Relaxed point defects in CaGe3 (Cmcm)

Each is one defect in a periodic cell, named by the atoms that it adds and removes. Nearby atoms may have rearranged, and its site needn't be the most stable one. Unless it was free, the lattice is the bulk crystal's, which may come from another functional.

Ga in place of one Ca atom (Ca17GaGe54), relaxed in r2SCAN:
72
Lattice="0 0 11.7077 5.9458 -11.3439 0 23.7833 -22.6878 0" pbc="T T T"
Ge 23.795 -27.099 0.976
Ge 21.716 -23.613 0.977
Ca 15.868 -20.67 0.977
Ca 19.814 -20.671 0.977
Ge 13.913 -18.178 0.977
Ge 17.842 -18.23 0.976
Ge 13.872 -15.699 0.977
Ge 8.02 -12.27 0.977
Ge 11.894 -12.078 0.977
Ga 5.95 -10.52 0.976
Ge 3.934 -6.832 0.977
Ge 3.966 -4.354 0.977
Ge 5.951 -6.906 2.649
Ge 21.758 -21.948 2.834
Ge 7.978 -10.606 2.834
Ge 25.761 -29.59 2.888
Ca 23.786 -24.692 2.942
Ge 17.841 -21.939 2.922
Ge 15.872 -18.245 2.89
Ge 11.895 -15.762 2.933
Ge 25.773 -27.115 2.97
Ge 15.853 -15.769 2.975
Ca 9.939 -13.318 2.997
Ca 13.851 -13.317 2.996
Ca 5.949 -9.296 4.712
Ge 23.788 -27.148 4.843
Ge 21.886 -23.344 4.873
Ca 15.841 -20.697 4.854
Ca 19.84 -20.696 4.854
Ge 17.839 -18.282 4.94
Ge 13.864 -15.798 4.863
Ge 7.849 -12.001 4.873
Ge 11.895 -12.038 4.907
Ge 3.982 -4.452 4.867
Ge 13.91 -18.273 5.026
Ge 3.933 -6.927 5.03
Ge 25.753 -29.545 6.831
Ge 25.78 -27.067 6.83
Ca 23.786 -24.664 6.831
Ca 19.864 -24.607 6.831
Ge 17.841 -21.883 6.831
Ge 21.888 -21.834 6.831
Ge 15.871 -18.203 6.83
Ge 11.894 -15.692 6.831
Ge 15.846 -15.724 6.831
Ca 9.872 -13.263 6.831
Ge 7.848 -10.491 6.831
Ge 5.953 -6.833 6.831
Ge 13.912 -18.274 8.636
Ge 3.934 -6.928 8.632
Ge 17.84 -18.282 8.721
Ge 23.787 -27.148 8.819
Ge 21.886 -23.345 8.788
Ca 15.842 -20.696 8.806
Ca 19.84 -20.696 8.806
Ge 13.862 -15.798 8.798
Ge 7.849 -12.001 8.788
Ge 11.895 -12.038 8.755
Ge 3.981 -4.452 8.794
Ca 5.949 -9.297 8.952
Ge 25.773 -27.114 10.691
Ca 23.786 -24.691 10.719
Ge 17.841 -21.939 10.74
Ge 11.896 -15.763 10.729
Ge 15.854 -15.769 10.687
Ca 9.94 -13.319 10.666
Ca 13.851 -13.318 10.667
Ge 25.759 -29.59 10.773
Ge 21.753 -21.95 10.826
Ge 15.869 -18.245 10.771
Ge 7.983 -10.606 10.827
Ge 5.949 -6.906 11.013

Ga in place of one Ge atom (Ca18GaGe53), relaxed in r2SCAN:
72
Lattice="0 0 11.7077 5.9458 -11.3439 0 23.7833 -22.6878 0" pbc="T T T"
Ga 23.802 -27.23 0.983
Ge 21.812 -23.423 0.977
Ca 15.846 -20.745 0.976
Ca 19.833 -20.743 0.977
Ge 17.833 -18.387 0.974
Ge 13.858 -18.233 0.976
Ge 13.863 -15.752 0.978
Ge 7.921 -12.077 0.977
Ge 11.893 -12.073 0.977
Ca 5.947 -9.364 0.977
Ge 3.973 -6.891 0.975
Ge 4.011 -4.41 0.979
Ge 25.744 -29.569 2.878
Ca 23.786 -24.645 2.933
Ge 21.808 -21.95 2.932
Ge 17.842 -21.95 2.933
Ge 15.883 -18.23 2.877
Ca 9.914 -13.307 2.921
Ca 13.874 -13.308 2.922
Ge 7.927 -10.605 2.932
Ge 5.951 -6.911 2.907
Ge 25.789 -27.089 3.014
Ge 11.892 -15.773 2.954
Ge 15.829 -15.749 3.005
Ge 13.898 -15.791 4.848
Ge 3.933 -4.449 4.847
Ge 23.776 -27.126 4.852
Ge 21.8 -23.425 4.884
Ca 15.863 -20.705 4.872
Ca 19.823 -20.704 4.872
Ge 13.878 -18.269 4.922
Ge 17.847 -18.26 4.944
Ge 7.939 -12.08 4.883
Ge 11.895 -12.083 4.884
Ca 5.95 -9.371 4.875
Ge 3.976 -6.926 4.921
Ge 25.759 -29.575 6.831
Ge 25.794 -27.095 6.834
Ca 23.789 -24.665 6.83
Ge 17.843 -21.945 6.831
Ge 21.801 -21.942 6.831
Ge 15.855 -18.233 6.831
Ge 11.905 -15.766 6.835
Ge 15.855 -15.752 6.834
Ca 9.921 -13.32 6.83
Ca 13.874 -13.32 6.83
Ge 7.936 -10.598 6.831
Ge 5.941 -6.9 6.829
Ge 13.875 -18.27 8.742
Ge 17.843 -18.261 8.717
Ge 3.972 -6.926 8.742
Ge 23.779 -27.128 8.808
Ge 21.8 -23.426 8.778
Ca 15.862 -20.705 8.789
Ca 19.822 -20.705 8.79
Ge 13.899 -15.792 8.811
Ge 7.938 -12.081 8.778
Ge 11.895 -12.084 8.777
Ca 5.95 -9.37 8.786
Ge 3.938 -4.449 8.814
Ge 25.787 -27.09 10.645
Ca 23.786 -24.646 10.729
Ge 17.841 -21.951 10.728
Ge 21.808 -21.951 10.729
Ge 11.89 -15.772 10.708
Ge 15.826 -15.749 10.654
Ca 9.913 -13.308 10.741
Ca 13.873 -13.308 10.74
Ge 7.927 -10.605 10.729
Ge 25.752 -29.57 10.784
Ge 15.884 -18.229 10.784
Ge 5.956 -6.91 10.756
